Relaxed structures: Cmcm ScSi(001) on I4/mcm Mo5Si3(100)

5 cells of ScSi(001) on 2 of Mo5Si3(100), with [010] along [001]; the film is strained by −1.0% and −3.3% in the plane and +1.9% along its normal. The learned potential PET-MAD placed the film on the substrate, for up to three pairs of terminations. DFT then relaxed up to 6 Å on each side of the interface, with the rest of the substrate held and the rest of the film rigid, and the same atoms of each slab alone.

The interface (60 Mo, 35 Sc and 71 Si atoms), relaxed in r2SCAN+rVV10:
166
Lattice="-9.7839 0 0 -4.892 -9.6335 0 0 0 40.32" pbc="T T F"
Si -12.241 -8.066 6.893
Si -7.349 -8.066 6.893
Si -9.783 -1.566 6.889
Si -4.891 -1.566 6.889
Mo -12.225 -5.629 7.596
Mo -7.332 -5.629 7.596
Mo -9.782 -4.001 7.596
Mo -4.89 -4.001 7.596
Mo -9.789 -8.923 7.993
Mo -4.897 -8.923 7.993
Mo -7.338 -0.709 7.996
Mo -2.446 -0.709 7.996
Si -9.777 -6.431 8.368
Si -4.885 -6.431 8.368
Si -7.337 -3.199 8.371
Si -2.445 -3.199 8.371
Mo -12.227 -7.461 9.364
Mo -7.335 -7.461 9.364
Mo -9.783 -2.167 9.362
Mo -4.891 -2.167 9.362
Si -13.454 -9.63 10.098
Si -11.008 -9.632 10.099
Si -8.562 -9.63 10.098
Si -6.116 -9.632 10.099
Mo -11.006 -4.815 10.071
Mo -8.561 -4.816 10.072
Mo -6.114 -4.815 10.071
Mo -3.669 -4.816 10.072
Mo -9.783 -7.446 10.804
Mo -4.891 -7.446 10.804
Mo -7.337 -2.184 10.805
Mo -2.445 -2.184 10.805
Si -12.23 -6.431 11.702
Si -7.338 -6.431 11.702
Si -9.784 -3.201 11.702
Si -4.892 -3.201 11.702
Mo -12.23 -8.894 12.226
Mo -7.338 -8.894 12.226
Mo -9.784 -0.74 12.226
Mo -4.892 -0.74 12.226
Mo -9.784 -5.556 12.729
Mo -4.892 -5.556 12.729
Mo -7.338 -4.077 12.729
Mo -2.446 -4.077 12.729
Si -9.784 -8.022 13.274
Si -4.892 -8.022 13.274
Si -7.338 -1.611 13.274
Si -2.446 -1.611 13.274
Mo -12.23 -6.974 14.146
Mo -7.338 -6.974 14.146
Mo -9.784 -2.66 14.146
Mo -4.892 -2.66 14.146
Si -11.007 -4.817 14.886
Si -8.561 -4.817 14.886
Si -6.115 -4.817 14.886
Si -3.669 -4.817 14.886
Mo -8.561 0 14.886
Mo -6.115 0 14.886
Mo -3.669 0 14.886
Mo -1.223 0 14.886
Mo -9.793 -6.987 15.604
Mo -4.898 -6.982 15.627
Mo -7.339 -2.647 15.598
Mo -2.44 -2.655 15.652
Si -12.233 -8.028 16.514
Si -7.333 -8.04 16.513
Si -9.78 -1.6 16.476
Si -4.905 -1.603 16.473
Mo -12.241 -5.583 17.043
Mo -7.325 -5.603 17.002
Mo -9.79 -4.07 17.044
Mo -4.876 -4.076 17.04
Mo -9.806 -8.912 17.581
Mo -4.885 -8.914 17.599
Mo -7.339 -0.71 17.589
Mo -2.46 -0.732 17.565
Si -9.863 -6.435 18.009
Si -7.298 -3.23 17.958
Si -4.848 -6.447 18.088
Si -2.417 -3.269 18.101
Mo -4.862 -2.167 18.881
Mo -9.798 -2.111 18.907
Mo -12.259 -7.463 18.99
Mo -7.333 -7.426 19.003
Mo -8.582 -4.805 19.523
Mo -6.124 -4.845 19.619
Si -6.126 -9.604 19.796
Mo -10.99 -4.877 19.796
Mo -3.632 -4.852 19.792
Si -3.695 -0.016 19.776
Si -13.444 -9.62 19.916
Si -6.148 -0.031 19.865
Mo -7.384 -2.291 20.158
Mo -9.749 -7.492 20.255
Mo -2.414 -2.092 20.274
Mo -4.98 -7.424 20.482
Si -9.722 -3.05 21.329
Si -5.067 -3 21.296
Si -4.837 -5.348 22.019
Sc -12.338 -7.039 22.084
Sc -7.497 -8.995 22.203
Sc -7.631 -5.218 22.169
Si -4.682 -9.134 22.3
Sc -2.556 -3.537 22.438
Sc -7.367 -1.302 22.535
Si -9.651 -7.106 22.579
Sc -10.237 -1.434 24.03
Sc -5.321 -7.138 24.087
Sc -5.32 -3.362 24.138
Si -3.277 -1.374 24.056
Si -12.941 -8.973 24.166
Si -8.006 -7.151 24.206
Si -3.179 -5.332 24.198
Si -8.083 -3.32 24.191
Sc -10.2 -9.072 24.301
Sc -10.229 -5.175 24.264
Sc -7.435 -9.13 26.009
Si -4.711 -9.087 26.008
Si -4.713 -5.258 26.038
Sc -7.435 -5.202 26.039
Si -9.601 -3.279 26.041
Sc -2.561 -3.288 25.976
Sc -7.444 -1.373 25.984
Si -4.691 -1.406 26.013
Sc -12.319 -7.152 26.081
Si -9.561 -7.144 26.072
Si -12.894 -9.073 27.906
Sc -10.168 -9.092 27.905
Sc -5.276 -7.166 27.905
Si -8.002 -7.146 27.906
Sc -10.168 -5.239 27.905
Si -3.11 -5.219 27.906
Si -8.002 -3.293 27.906
Sc -5.276 -3.312 27.905
Sc -10.168 -1.386 27.905
Si -3.111 -1.366 27.906
Sc -7.382 -9.08 29.746
Si -4.653 -9.086 29.743
Sc -12.274 -7.153 29.746
Si -9.545 -7.159 29.743
Sc -7.382 -5.227 29.746
Si -4.653 -5.232 29.743
Si -9.545 -3.306 29.743
Sc -2.49 -3.3 29.746
Sc -7.382 -1.373 29.746
Si -4.653 -1.379 29.743
Si -12.894 -9.08 31.613
Sc -10.147 -9.084 31.626
Si -8.002 -7.153 31.613
Sc -5.255 -7.158 31.626
Sc -10.147 -5.231 31.626
Si -3.11 -5.227 31.613
Si -8.002 -3.3 31.613
Sc -5.255 -3.304 31.626
Sc -10.147 -1.378 31.626
Si -3.11 -1.373 31.613
Sc -7.406 -9.082 33.433
Sc -12.297 -7.156 33.433
Sc -7.406 -5.229 33.433
Sc -2.514 -3.302 33.433
Sc -7.406 -1.376 33.433
Si -14.277 -9.083 33.528
Si -9.385 -7.157 33.528
Si -4.493 -5.23 33.528
Si -9.385 -3.303 33.528
Si -4.493 -1.377 33.528

The strained slab of Cmcm ScSi(001) alone (35 Sc and 35 Si atoms), relaxed in r2SCAN+rVV10:
70
Lattice="-9.7839 0 0 -4.892 -9.6335 0 0 0 25.6" pbc="T T F"
Si -14.329 -9.119 7.122
Si -9.437 -7.192 7.122
Si -4.545 -5.265 7.122
Si -9.437 -3.339 7.122
Si -4.545 -1.412 7.122
Sc -7.458 -9.114 7.231
Sc -12.35 -7.187 7.231
Sc -7.458 -5.261 7.231
Sc -2.566 -3.334 7.231
Sc -7.458 -1.407 7.231
Si -12.965 -9.111 9.044
Sc -10.191 -9.114 9.037
Si -8.073 -7.184 9.044
Sc -5.299 -7.188 9.037
Sc -10.191 -5.261 9.037
Si -3.181 -5.257 9.044
Si -8.073 -3.33 9.044
Sc -5.299 -3.334 9.037
Sc -10.19 -1.407 9.037
Si -3.181 -1.404 9.044
Sc -7.456 -9.113 10.926
Si -4.738 -9.119 10.938
Sc -12.348 -7.186 10.926
Si -9.63 -7.192 10.938
Sc -7.456 -5.259 10.926
Si -4.738 -5.265 10.938
Si -9.63 -3.339 10.938
Sc -2.564 -3.333 10.926
Sc -7.456 -1.406 10.926
Si -4.738 -1.412 10.938
Si -12.947 -9.104 12.802
Sc -10.221 -9.123 12.802
Si -8.055 -7.177 12.802
Sc -5.329 -7.197 12.802
Sc -10.221 -5.27 12.802
Si -3.163 -5.25 12.802
Si -8.055 -3.324 12.802
Sc -5.329 -3.343 12.802
Sc -10.221 -1.417 12.802
Si -3.163 -1.397 12.802
Sc -7.434 -9.111 14.643
Si -4.705 -9.117 14.639
Sc -12.326 -7.184 14.643
Si -9.597 -7.19 14.639
Sc -7.434 -5.257 14.643
Si -4.705 -5.263 14.639
Si -9.597 -3.337 14.639
Sc -2.542 -3.331 14.643
Sc -7.434 -1.404 14.643
Si -4.705 -1.41 14.639
Si -12.946 -9.111 16.509
Sc -10.2 -9.115 16.523
Si -8.054 -7.184 16.509
Sc -5.308 -7.189 16.523
Sc -10.2 -5.262 16.523
Si -3.162 -5.258 16.509
Si -8.054 -3.331 16.509
Sc -5.308 -3.335 16.523
Sc -10.2 -1.409 16.523
Si -3.162 -1.404 16.509
Sc -7.458 -9.113 18.33
Sc -12.35 -7.187 18.33
Sc -7.458 -5.26 18.33
Sc -2.566 -3.333 18.33
Sc -7.458 -1.407 18.33
Si -14.329 -9.114 18.424
Si -9.437 -7.188 18.424
Si -4.545 -5.261 18.424
Si -9.437 -3.334 18.424
Si -4.545 -1.407 18.424

The interface (60 Mo, 35 Sc and 71 Si atoms), relaxed in r2SCAN+rVV10:
166
Lattice="-9.7839 0 0 -4.892 -9.6335 0 0 0 40.32" pbc="T T F"
Mo -12.213 -7.064 7.138
Mo -7.321 -7.064 7.138
Mo -9.765 -2.572 7.14
Mo -4.873 -2.572 7.14
Si -11.002 -4.813 7.412
Si -8.557 -4.824 7.41
Si -6.11 -4.813 7.412
Si -3.665 -4.824 7.41
Mo -13.451 -9.629 7.765
Mo -8.559 -9.629 7.765
Mo -6.115 -0.004 7.763
Mo -1.223 -0.004 7.763
Mo -9.779 -6.983 8.297
Mo -4.887 -6.983 8.297
Mo -7.338 -2.654 8.297
Mo -2.446 -2.654 8.297
Si -12.227 -8.019 9.331
Si -7.335 -8.019 9.331
Si -9.786 -1.612 9.33
Si -4.894 -1.612 9.33
Mo -12.225 -5.494 9.694
Mo -7.333 -5.494 9.694
Mo -9.78 -4.139 9.693
Mo -4.888 -4.139 9.693
Mo -9.782 -8.882 10.295
Mo -4.89 -8.882 10.295
Mo -7.339 -0.748 10.296
Mo -2.447 -0.748 10.296
Si -9.781 -6.431 10.785
Si -4.889 -6.431 10.785
Si -7.337 -3.201 10.783
Si -2.445 -3.201 10.783
Mo -12.229 -7.466 11.715
Mo -7.337 -7.466 11.715
Mo -9.784 -2.167 11.716
Mo -4.892 -2.167 11.716
Mo -11.007 -4.817 12.422
Mo -8.561 -4.817 12.422
Mo -6.115 -4.817 12.422
Mo -3.669 -4.817 12.422
Si -8.561 0 12.422
Si -6.115 0 12.422
Si -3.669 0 12.422
Si -1.223 0 12.422
Mo -9.784 -7.477 13.162
Mo -4.892 -7.477 13.162
Mo -7.338 -2.157 13.162
Mo -2.446 -2.157 13.162
Si -12.23 -6.428 14.034
Si -7.338 -6.428 14.034
Si -9.784 -3.205 14.034
Si -4.892 -3.205 14.034
Mo -12.23 -8.894 14.579
Mo -7.338 -8.894 14.579
Mo -9.784 -0.74 14.579
Mo -4.892 -0.74 14.579
Mo -9.784 -5.556 15.082
Mo -4.892 -5.556 15.082
Mo -7.338 -4.077 15.082
Mo -2.446 -4.077 15.082
Si -9.751 -8.045 15.618
Si -4.903 -8.029 15.61
Si -7.332 -1.62 15.621
Si -2.437 -1.611 15.638
Mo -12.241 -6.978 16.478
Mo -7.353 -6.957 16.498
Mo -9.79 -2.626 16.509
Mo -4.885 -2.649 16.526
Mo -13.425 -9.627 17.209
Si -11.038 -4.802 17.196
Si -8.602 -4.786 17.194
Si -3.678 -4.793 17.25
Mo -6.088 -0.023 17.223
Mo -6.105 -9.616 17.268
Si -6.124 -4.795 17.255
Mo -3.633 -0.025 17.285
Mo -9.804 -6.978 17.911
Mo -4.922 -6.949 17.905
Mo -7.328 -2.675 17.987
Mo -2.435 -2.617 18.015
Si -12.174 -8.022 18.893
Si -9.719 -1.564 18.948
Si -7.376 -7.982 18.978
Si -4.777 -1.73 18.968
Mo -12.203 -5.642 19.27
Mo -7.545 -5.411 19.327
Mo -9.926 -4.009 19.303
Mo -4.867 -4.207 19.506
Mo -9.765 -8.985 19.741
Mo -4.778 -8.79 19.71
Mo -7.217 -0.717 19.731
Mo -2.21 -0.668 20.117
Si -5.687 -6.499 20.324
Si -9.767 -6.396 20.31
Si -2.558 -3.496 20.406
Si -7.742 -3.024 20.473
Si -6.26 -4.492 21.755
Sc -4.436 -2.159 21.795
Si -11.166 -9.578 21.92
Si -6.083 -8.348 21.902
Sc -9.061 -0.712 21.945
Si -1.619 -2.292 22.124
Sc -8.865 -8.127 22.202
Si -11.182 -6.325 22.177
Sc -3.986 -6.187 22.195
Sc -9.163 -4.438 22.15
Sc -6.969 -2.394 23.741
Sc -6.862 -6.26 23.831
Si -4.755 -8.241 23.887
Si -4.796 -4.221 23.853
Si -9.697 -2.422 23.924
Si -4.858 -0.459 23.89
Sc -2.076 -0.441 23.944
Si -9.631 -6.269 24.022
Sc -11.848 -4.295 23.985
Sc -11.827 -8.155 24.08
Sc -4.182 -6.216 25.735
Si -6.327 -4.306 25.722
Sc -9.052 -8.198 25.797
Si -6.326 -8.161 25.764
Si -11.215 -6.227 25.837
Sc -9.053 -4.296 25.78
Sc -4.184 -2.38 25.774
Si -1.435 -2.373 25.8
Sc -9.062 -0.48 25.784
Si -6.343 -0.505 25.779
Sc -11.8 -8.175 27.648
Si -4.742 -8.155 27.648
Si -9.634 -6.229 27.648
Sc -6.908 -6.248 27.648
Sc -11.8 -4.322 27.648
Si -4.742 -4.302 27.648
Si -9.634 -2.375 27.648
Sc -6.908 -2.395 27.648
Sc -2.016 -0.468 27.648
Si -4.742 -0.448 27.648
Sc -9.013 -8.163 29.489
Si -6.284 -8.168 29.485
Si -11.176 -6.242 29.485
Sc -4.121 -6.236 29.489
Sc -9.013 -4.309 29.489
Si -6.284 -4.315 29.485
Sc -4.121 -2.383 29.489
Si -1.393 -2.388 29.485
Sc -9.013 -0.456 29.489
Si -6.284 -0.462 29.485
Sc -11.779 -8.167 31.369
Si -4.741 -8.163 31.355
Si -9.633 -6.236 31.355
Sc -6.887 -6.24 31.369
Sc -11.779 -4.314 31.369
Si -4.741 -4.309 31.355
Si -9.633 -2.383 31.355
Sc -6.887 -2.387 31.369
Si -4.741 -0.456 31.355
Sc -1.995 -0.46 31.369
Sc -9.037 -8.165 33.176
Sc -4.145 -6.238 33.176
Sc -9.037 -4.312 33.176
Sc -4.145 -2.385 33.176
Sc -9.037 -0.458 33.176
Si -6.124 -8.166 33.271
Si -11.016 -6.239 33.271
Si -6.124 -4.313 33.271
Si -1.232 -2.386 33.271
Si -6.124 -0.459 33.271

The interface (60 Mo, 35 Sc and 71 Si atoms), relaxed in r2SCAN+rVV10:
166
Lattice="-9.7839 0 0 -4.892 -9.6335 0 0 0 40.32" pbc="T T F"
Mo -12.23 -5.499 6.608
Mo -7.338 -5.499 6.608
Mo -9.784 -4.132 6.608
Mo -4.892 -4.132 6.608
Si -9.778 -6.542 7.241
Si -4.886 -6.542 7.241
Si -7.332 -3.085 7.238
Si -2.44 -3.085 7.238
Mo -12.227 -7.403 8.255
Mo -7.335 -7.403 8.255
Mo -9.78 -2.224 8.254
Mo -4.888 -2.224 8.254
Si -13.454 -9.63 8.711
Si -11.009 -9.632 8.716
Si -8.562 -9.63 8.711
Si -6.117 -9.632 8.716
Mo -11.006 -4.814 8.96
Mo -8.56 -4.814 8.96
Mo -6.114 -4.814 8.96
Mo -3.668 -4.814 8.96
Mo -9.785 -7.484 9.632
Mo -4.893 -7.484 9.632
Mo -7.337 -2.142 9.63
Mo -2.445 -2.142 9.63
Si -12.228 -6.447 10.58
Si -7.336 -6.447 10.58
Si -9.782 -3.183 10.581
Si -4.89 -3.183 10.581
Mo -12.232 -8.951 11.025
Mo -7.34 -8.951 11.025
Mo -9.781 -0.682 11.022
Mo -4.889 -0.682 11.022
Mo -9.784 -5.571 11.587
Mo -4.892 -5.571 11.587
Mo -7.336 -4.061 11.587
Mo -2.444 -4.061 11.587
Si -9.784 -8.022 12.116
Si -4.892 -8.022 12.116
Si -7.338 -1.611 12.116
Si -2.446 -1.611 12.116
Mo -12.23 -6.974 12.987
Mo -7.338 -6.974 12.987
Mo -9.784 -2.66 12.987
Mo -4.892 -2.66 12.987
Si -11.007 -4.817 13.727
Si -8.561 -4.817 13.727
Si -6.115 -4.817 13.727
Si -3.669 -4.817 13.727
Mo -8.561 0 13.727
Mo -6.115 0 13.727
Mo -3.669 0 13.727
Mo -1.223 0 13.727
Mo -9.784 -6.974 14.467
Mo -4.892 -6.974 14.467
Mo -7.338 -2.66 14.467
Mo -2.446 -2.66 14.467
Si -7.325 -8.028 15.311
Si -9.788 -1.599 15.334
Si -4.901 -1.606 15.323
Si -12.225 -8.026 15.354
Mo -12.237 -5.59 15.871
Mo -7.327 -5.587 15.852
Mo -4.895 -4.06 15.886
Mo -9.773 -4.042 15.877
Mo -9.778 -8.931 16.398
Mo -4.872 -8.935 16.442
Mo -7.348 -0.695 16.444
Mo -2.446 -0.694 16.396
Si -4.849 -6.461 16.914
Si -9.819 -6.445 16.867
Si -7.338 -3.203 16.919
Si -2.423 -3.201 16.861
Mo -7.306 -7.486 17.759
Mo -9.766 -2.121 17.802
Mo -4.886 -2.13 17.772
Mo -12.254 -7.471 17.861
Mo -8.555 -4.889 18.477
Mo -10.982 -4.817 18.472
Mo -6.087 -4.846 18.46
Mo -3.649 -4.775 18.502
Si -8.544 -9.619 18.684
Si -6.125 -0.042 18.685
Si -13.468 -9.594 18.773
Si -6.093 -9.56 18.754
Mo -2.405 -2.112 19.114
Mo -9.822 -7.528 19.152
Mo -4.86 -7.353 19.345
Mo -7.373 -2.171 19.257
Si -7.333 -6.718 20.118
Si -5.021 -3.042 20.115
Si -9.742 -3.159 20.195
Si -12.255 -6.321 20.296
Mo -7.379 -4.259 20.766
Mo -2.394 -3.736 20.793
Mo -9.759 -5.744 20.95
Mo -4.846 -5.308 21.152
Sc -11.949 -8.906 21.294
Si -9.017 -8.236 21.578
Sc -2.042 -1.091 22.361
Si -4.053 -7.139 22.643
Si -3.988 -3.09 22.669
Si -8.858 -1.06 22.667
Sc -6.891 -6.782 22.775
Sc -6.715 -2.815 22.822
Sc -11.742 -5.092 22.943
Si -8.845 -4.56 22.852
Sc -9.546 -6.878 24.428
Si -7.471 -8.822 24.516
Sc -4.72 -8.827 24.61
Si -12.351 -7.03 24.597
Sc -4.66 -5 24.573
Si -2.544 -2.986 24.588
Sc -4.653 -1.081 24.551
Si -7.458 -0.925 24.572
Si -7.402 -4.888 24.668
Sc -9.577 -2.885 24.724
Si -8.964 -8.782 26.407
Sc -6.818 -6.894 26.448
Sc -11.709 -4.946 26.438
Sc -11.677 -8.776 26.517
Si -4.071 -6.88 26.48
Si -8.964 -4.944 26.466
Sc -6.803 -2.968 26.468
Si -4.074 -3.004 26.458
Si -8.948 -1.042 26.507
Sc -1.925 -1.05 26.468
Si -7.38 -8.769 28.343
Sc -4.654 -8.789 28.342
Sc -9.546 -6.862 28.342
Si -12.272 -6.842 28.343
Si -7.38 -4.916 28.343
Sc -4.654 -4.935 28.342
Sc -9.546 -3.009 28.342
Si -2.489 -2.989 28.343
Si -7.38 -1.062 28.343
Sc -4.655 -1.082 28.342
Sc -11.652 -8.776 30.183
Si -8.923 -8.782 30.179
Si -4.031 -6.855 30.179
Sc -6.76 -6.85 30.183
Sc -11.652 -4.923 30.183
Si -8.923 -4.929 30.179
Sc -6.76 -2.996 30.183
Si -4.031 -3.002 30.179
Si -8.923 -1.075 30.179
Sc -1.868 -1.069 30.183
Si -7.38 -8.776 32.049
Si -12.272 -6.85 32.049
Si -7.38 -4.923 32.049
Si -2.488 -2.996 32.049
Si -7.38 -1.07 32.049
Sc -4.633 -8.781 32.063
Sc -9.525 -6.854 32.063
Sc -4.633 -4.927 32.063
Sc -9.525 -3.001 32.063
Sc -4.633 -1.074 32.063
Sc -11.676 -8.779 33.87
Sc -6.784 -6.852 33.87
Sc -11.676 -4.925 33.87
Sc -6.784 -2.999 33.87
Sc -1.892 -1.072 33.87
Si -8.763 -8.78 33.965
Si -3.871 -6.853 33.965
Si -8.763 -4.926 33.965
Si -3.871 -3 33.965
Si -8.763 -1.073 33.965
